Relaxed structures from a DFT study of the reaction Ga* + AlCl3(g) → [1 Al in Ga's place]* + GaCl3(g) at a top Ga atom (originally bonded to 3 O) on bare β-Ga2O3(010)

They can include metastable forms and reference structures, such as a clean host or a free molecule. Learned potentials proposed many of the starting structures, and made any amorphous part.

A slab (AlGa47O72), relaxed in r2SCAN+rVV10 with the first 40 atoms held:
120
Lattice="11.595 0 0 -2.9132 11.8541 0 0 0 27.5" pbc="T T F"
O 1.456 0.069 6.014
O 7.253 0.069 6.014
O 1.499 3.641 6.036
O 7.296 3.641 6.036
O 4.134 3.983 6
O 9.931 3.983 6
O -1.263 7.878 6
O 4.535 7.878 6
O 1.372 8.219 6.035
O 7.17 8.219 6.035
O 1.416 11.791 6.014
O 7.213 11.791 6.014
Ga 1.415 1.8 6.404
Ga 7.213 1.8 6.404
Ga -0.049 4.481 6.366
Ga 5.748 4.481 6.366
Ga 2.92 7.38 6.366
Ga 8.718 7.38 6.366
Ga 1.456 10.06 6.404
Ga 7.253 10.06 6.404
Ga 4.34 0.983 7.488
Ga 10.137 0.983 7.488
Ga 3.006 4.064 7.471
Ga 8.803 4.064 7.471
Ga -0.135 7.796 7.471
Ga 5.663 7.796 7.471
Ga -1.469 10.877 7.488
Ga 4.329 10.877 7.488
O 0.099 5.854 7.574
O 5.896 5.854 7.574
O 2.772 6.006 7.574
O 8.57 6.006 7.574
O 0.068 2.008 7.723
O 5.866 2.008 7.723
O 2.818 2.07 7.684
O 8.616 2.07 7.684
O 0.053 9.79 7.684
O 5.85 9.79 7.684
O 2.803 9.852 7.722
O 8.6 9.852 7.722
O 1.493 0.002 9.089
O 4.29 0.006 9.089
O 7.294 0.002 9.09
O 10.089 0.008 9.09
O 1.56 3.879 9.129
O 7.356 3.877 9.133
O 4.185 4.069 9.061
O 9.98 4.073 9.063
O -1.314 7.786 9.06
O 4.484 7.788 9.056
O 1.31 7.98 9.126
O 7.109 7.981 9.127
Ga 1.328 1.908 9.244
Ga 7.122 1.908 9.245
Ga 0.006 4.923 9.196
Ga 5.803 4.921 9.195
Ga 2.864 6.94 9.194
Ga 8.662 6.938 9.196
Ga 1.539 9.952 9.246
Ga 7.342 9.954 9.244
Ga 5.667 7.836 10.547
Ga 4.321 1.001 10.609
Ga 10.124 1.015 10.602
Ga 3.005 4.025 10.555
Ga 8.798 4.028 10.557
Ga -0.133 7.84 10.554
Ga -1.45 10.846 10.6
Ga 4.346 10.848 10.601
O 5.947 1.841 10.745
O 0.147 1.865 10.738
O 2.772 2.053 10.675
O 8.564 2.052 10.678
O 0.036 5.931 10.71
O 2.834 5.931 10.706
O 5.841 5.93 10.705
O 8.633 5.936 10.714
O 0.098 9.802 10.661
O 5.9 9.809 10.662
O 2.725 10.006 10.733
O 8.523 10.001 10.737
O 1.514 3.863 12.115
O 4.269 3.93 12.076
O 7.304 3.86 12.121
O 10.061 3.923 12.076
O -1.389 7.943 12.083
O 4.407 7.934 12.055
O 1.369 8.003 12.118
O 7.16 8.01 12.12
O 4.224 0.072 12.231
O 10.028 0.086 12.223
O -1.358 11.777 12.222
Ga 1.332 1.866 12.325
Ga 7.131 1.857 12.326
Ga -0.008 4.95 12.31
Ga 5.79 4.964 12.313
Ga 2.887 6.91 12.306
Ga 8.678 6.917 12.317
Ga 7.346 9.998 12.329
O 4.445 11.747 12.252
Ga 1.582 9.988 12.353
Ga 4.386 1.449 13.433
Ga 10.189 1.462 13.426
Ga 2.919 4.136 13.392
Ga 8.712 4.134 13.393
Ga -0.034 7.728 13.394
Ga 5.743 7.752 13.388
Ga -1.5 10.397 13.425
Al 4.317 10.441 13.401
O 5.782 9.595 13.728
O 2.773 9.928 13.748
O 6.009 1.916 13.802
O 0.208 1.95 13.797
O 2.844 2.297 13.763
O 8.637 2.292 13.761
O 2.874 5.866 13.781
O 8.67 5.863 13.785
O 0.002 5.997 13.782
O 5.797 6.021 13.779
O 0.054 9.568 13.769
O 8.474 9.919 13.798

A slab (AlGa47O72), relaxed in r2SCAN+rVV10 with the first 40 atoms held:
120
Lattice="11.595 0 0 -2.9132 11.8541 0 0 0 27.5" pbc="T T F"
O 1.456 0.069 6.014
O 7.253 0.069 6.014
O 1.499 3.641 6.036
O 7.296 3.641 6.036
O 4.134 3.983 6
O 9.931 3.983 6
O -1.263 7.878 6
O 4.535 7.878 6
O 1.372 8.219 6.035
O 7.17 8.219 6.035
O 1.416 11.791 6.014
O 7.213 11.791 6.014
Ga 1.415 1.8 6.404
Ga 7.213 1.8 6.404
Ga -0.049 4.481 6.366
Ga 5.748 4.481 6.366
Ga 2.92 7.38 6.366
Ga 8.718 7.38 6.366
Ga 1.456 10.06 6.404
Ga 7.253 10.06 6.404
Ga 4.34 0.983 7.488
Ga 10.137 0.983 7.488
Ga 3.006 4.064 7.471
Ga 8.803 4.064 7.471
Ga -0.135 7.796 7.471
Ga 5.663 7.796 7.471
Ga -1.469 10.877 7.488
Ga 4.329 10.877 7.488
O 0.099 5.854 7.574
O 5.896 5.854 7.574
O 2.772 6.006 7.574
O 8.57 6.006 7.574
O 0.068 2.008 7.723
O 5.866 2.008 7.723
O 2.818 2.07 7.684
O 8.616 2.07 7.684
O 0.053 9.79 7.684
O 5.85 9.79 7.684
O 2.803 9.852 7.722
O 8.6 9.852 7.722
O 10.012 4.088 9.045
O 4.488 7.777 9.049
O 1.492 -0.001 9.09
O 4.284 0.019 9.1
O 7.275 0.01 9.077
O 10.075 0.017 9.093
O 1.582 3.875 9.129
O 4.2 4.063 9.062
O -1.318 7.763 9.069
O 1.295 7.964 9.119
O 7.116 7.972 9.123
Ga 1.336 1.909 9.221
O 7.371 3.885 9.151
Ga 0.044 4.933 9.197
Ga 5.812 4.926 9.206
Ga 2.863 6.947 9.195
Ga 8.655 6.923 9.207
Ga 1.512 9.951 9.232
Ga 7.342 9.95 9.249
Ga 7.102 1.912 9.255
Ga 8.872 4.053 10.529
Ga 4.334 10.77 10.544
Ga 4.324 1.005 10.634
Ga 10.109 1.034 10.595
Ga 3.039 4.027 10.569
Ga -0.144 7.818 10.565
Ga 5.666 7.835 10.551
O 5.901 9.791 10.614
Ga -1.465 10.818 10.591
O 0.134 1.899 10.699
O 2.766 2.049 10.694
O 8.568 2.121 10.685
O 0.034 5.902 10.737
O 2.803 5.915 10.692
O 5.876 5.939 10.714
O 8.609 5.931 10.748
O 0.082 9.775 10.65
O 2.705 9.966 10.694
O 5.929 1.888 10.776
O 8.493 10.023 10.756
O 4.341 7.913 11.985
O 4.563 11.815 12.024
O 10.067 3.922 12.095
O 4.309 3.989 12.066
O -1.428 7.942 12.086
O 1.345 7.97 12.136
O 4.211 0.03 12.211
O 10.086 0.173 12.237
Ga 1.338 1.829 12.225
O 1.568 3.807 12.175
O 7.09 8.083 12.162
O -1.354 11.759 12.204
Ga 7.208 1.838 12.284
O 7.175 3.803 12.347
Ga 0.039 4.918 12.344
Ga 2.867 6.858 12.315
Ga 8.599 6.972 12.344
Ga 1.601 9.935 12.321
Ga 5.776 5.087 12.378
Ga 7.246 10.083 12.358
Ga 10.281 1.54 13.446
Ga 3.02 4.056 13.432
Ga 8.708 4.155 13.41
Ga -0.078 7.713 13.402
Ga 5.581 7.976 13.386
Ga -1.543 10.371 13.408
Al 4.161 10.976 13.512
Ga 4.556 1.175 13.596
O 5.607 9.854 13.625
O 2.778 10.023 13.698
O 0.338 1.953 13.782
O 8.702 2.31 13.805
O 2.838 5.798 13.779
O 8.62 5.884 13.786
O -0.036 5.983 13.799
O 5.726 6.222 13.791
O 0.011 9.548 13.778
O 8.415 9.967 13.804
O 6.311 1.011 13.913
O 3.187 2.268 13.92

A slab (AlGa47O72), relaxed in r2SCAN+rVV10 with the first 40 atoms held:
120
Lattice="11.595 0 0 -2.9132 11.8541 0 0 0 27.5" pbc="T T F"
O 1.456 0.069 6.014
O 7.253 0.069 6.014
O 1.499 3.641 6.036
O 7.296 3.641 6.036
O 4.134 3.983 6
O 9.931 3.983 6
O -1.263 7.878 6
O 4.535 7.878 6
O 1.372 8.219 6.035
O 7.17 8.219 6.035
O 1.416 11.791 6.014
O 7.213 11.791 6.014
Ga 1.415 1.8 6.404
Ga 7.213 1.8 6.404
Ga -0.049 4.481 6.366
Ga 5.748 4.481 6.366
Ga 2.92 7.38 6.366
Ga 8.718 7.38 6.366
Ga 1.456 10.06 6.404
Ga 7.253 10.06 6.404
Ga 4.34 0.983 7.488
Ga 10.137 0.983 7.488
Ga 3.006 4.064 7.471
Ga 8.803 4.064 7.471
Ga -0.135 7.796 7.471
Ga 5.663 7.796 7.471
Ga -1.469 10.877 7.488
Ga 4.329 10.877 7.488
O 0.099 5.854 7.574
O 5.896 5.854 7.574
O 2.772 6.006 7.574
O 8.57 6.006 7.574
O 0.068 2.008 7.723
O 5.866 2.008 7.723
O 2.818 2.07 7.684
O 8.616 2.07 7.684
O 0.053 9.79 7.684
O 5.85 9.79 7.684
O 2.803 9.852 7.722
O 8.6 9.852 7.722
O 4.202 4.081 9.034
O 9.997 4.059 9.04
O 4.481 7.826 9.037
O 1.516 0.016 9.079
O 4.305 0.022 9.13
O 7.287 0 9.068
O 1.571 3.889 9.1
O 7.36 3.872 9.13
O -1.339 7.768 9.066
O 1.274 7.974 9.072
O 7.213 11.834 9.114
Ga 1.36 1.924 9.242
Ga 0.012 4.911 9.189
Ga 5.813 4.92 9.204
Ga 8.647 6.902 9.23
Ga 2.853 6.974 9.159
O 7.133 8.04 9.24
Ga 1.492 9.968 9.171
Ga 7.14 1.908 9.26
Ga 7.408 9.968 9.308
Ga 3.021 4.043 10.531
Ga -0.122 7.784 10.513
Ga 5.616 7.864 10.535
Ga 10.17 1.029 10.611
O 8.631 2.034 10.58
O 2.811 2.078 10.626
Ga 8.833 3.934 10.55
O 2.849 5.956 10.639
O 0.063 9.779 10.625
Ga 4.171 10.892 10.575
Ga 4.332 1.028 10.703
O 8.671 5.833 10.713
O -0.016 5.902 10.717
O 5.93 5.982 10.68
O 2.689 9.872 10.666
Ga -1.362 11.023 10.679
O 0.201 1.829 10.755
O 5.984 1.803 10.764
O 5.834 9.888 10.798
O 8.68 10.023 10.764
O 1.546 3.915 12.04
O 4.298 4.072 11.979
O 1.411 7.931 11.992
O 10.044 3.859 12.115
O -1.451 7.91 12.124
O 4.494 7.917 12.072
Ga 1.385 9.96 12.072
O 7.267 3.773 12.163
O 4.47 11.718 12.211
O 1.461 11.824 12.236
O 1.683 0.007 12.296
O 10.06 0.095 12.287
Ga -0.001 4.888 12.324
Ga 5.838 5 12.303
Ga 2.969 6.873 12.252
O 7.469 7.924 12.273
Ga 1.418 1.921 12.378
Ga 8.775 6.578 12.396
Ga 6.892 1.756 12.487
Ga 8.702 9.306 12.48
Al 5.888 10.706 12.514
Ga 3.006 4.149 13.349
Ga 8.652 3.955 13.448
Ga 0.061 7.733 13.367
Ga 5.881 7.835 13.418
Ga 10.207 1.522 13.461
O 2.873 2.368 13.6
O 0.394 9.514 13.632
O 2.875 5.882 13.748
O -0.051 6.014 13.736
O 5.882 6.082 13.742
O 0.201 2.081 13.785
O 8.563 2.149 13.809
O 6.008 9.589 13.794
Ga 4.178 1.054 13.914
O 5.756 1.872 13.871
O 8.717 5.656 13.919
O -2.418 9.996 14.035
Ga -0.875 10.934 13.997
O 3.162 0.03 14.982
